Relaxed point defects in ScZr3C3 (Cm)

Each is one defect in a periodic cell, named by the atoms that it adds and removes. Nearby atoms may have rearranged, and its site needn't be the most stable one. Unless it was free, the lattice is the bulk crystal's, which may come from another functional.

O in place of one C atom (C26OSc9Zr27), relaxed in r2SCAN+rVV10:
63
Lattice="-8.6431 -5.0005 -0.0054 -8.6431 5.0005 -0.0054 -15.3399 0 -10.8753" pbc="T T T"
O -26.839 0.002 -10.879
C -21.149 0.002 -10.861
C -15.387 0.002 -10.861
Zr -22.021 -1.593 -9.451
Zr -22.021 1.597 -9.451
Zr -19.156 -3.384 -9.427
Zr -16.254 -1.592 -9.449
Sc -25.012 0.002 -9.427
Sc -19.253 0.002 -9.431
Sc -13.496 0.002 -9.427
Zr -16.254 1.596 -9.449
Zr -19.155 3.389 -9.427
C -23.048 -3.301 -8.183
C -25.937 -1.678 -8.205
C -20.154 -1.706 -8.196
C -28.747 0.002 -8.207
C -22.994 0.002 -8.189
C -17.227 0.002 -8.18
C -25.937 1.683 -8.205
C -20.154 1.71 -8.196
C -23.048 3.306 -8.183
Zr -21.073 -3.266 -6.837
Zr -15.309 -3.264 -6.838
Zr -18.192 -1.733 -6.837
Zr -21.172 0.002 -6.807
Zr -15.417 0.002 -6.799
Zr -9.648 0.002 -6.798
Zr -18.192 1.738 -6.838
Zr -21.073 3.27 -6.837
Zr -15.309 3.269 -6.838
C -13.428 -3.335 -5.431
C -16.309 -1.662 -5.428
C -10.546 -1.662 -5.427
C -16.309 1.666 -5.428
C -10.546 1.666 -5.427
C -13.428 3.34 -5.431
Zr -22.928 0.002 -4.073
Zr -17.168 0.002 -4.066
Zr -11.41 0.002 -4.064
Zr -17.325 -3.242 -4.035
Zr -11.558 -3.24 -4.035
Zr -14.445 -1.76 -4.035
Zr -14.445 1.765 -4.034
Zr -17.325 3.247 -4.035
Zr -11.558 3.245 -4.034
C -9.61 -3.34 -2.703
C -12.482 -1.64 -2.689
C -6.726 -1.648 -2.711
C -21.091 0.002 -2.718
C -15.313 0.002 -2.704
C -9.591 0.002 -2.683
C -12.482 1.644 -2.689
C -6.726 1.653 -2.711
C -9.61 3.345 -2.703
Zr -19.12 0.002 -1.499
Zr -13.393 0.002 -1.517
Zr -7.595 0.002 -1.488
Sc -16.357 -1.599 -1.419
Sc -10.588 -1.6 -1.422
Sc -4.827 -1.591 -1.413
Sc -16.357 1.603 -1.42
Sc -10.589 1.603 -1.422
Sc -4.827 1.596 -1.413
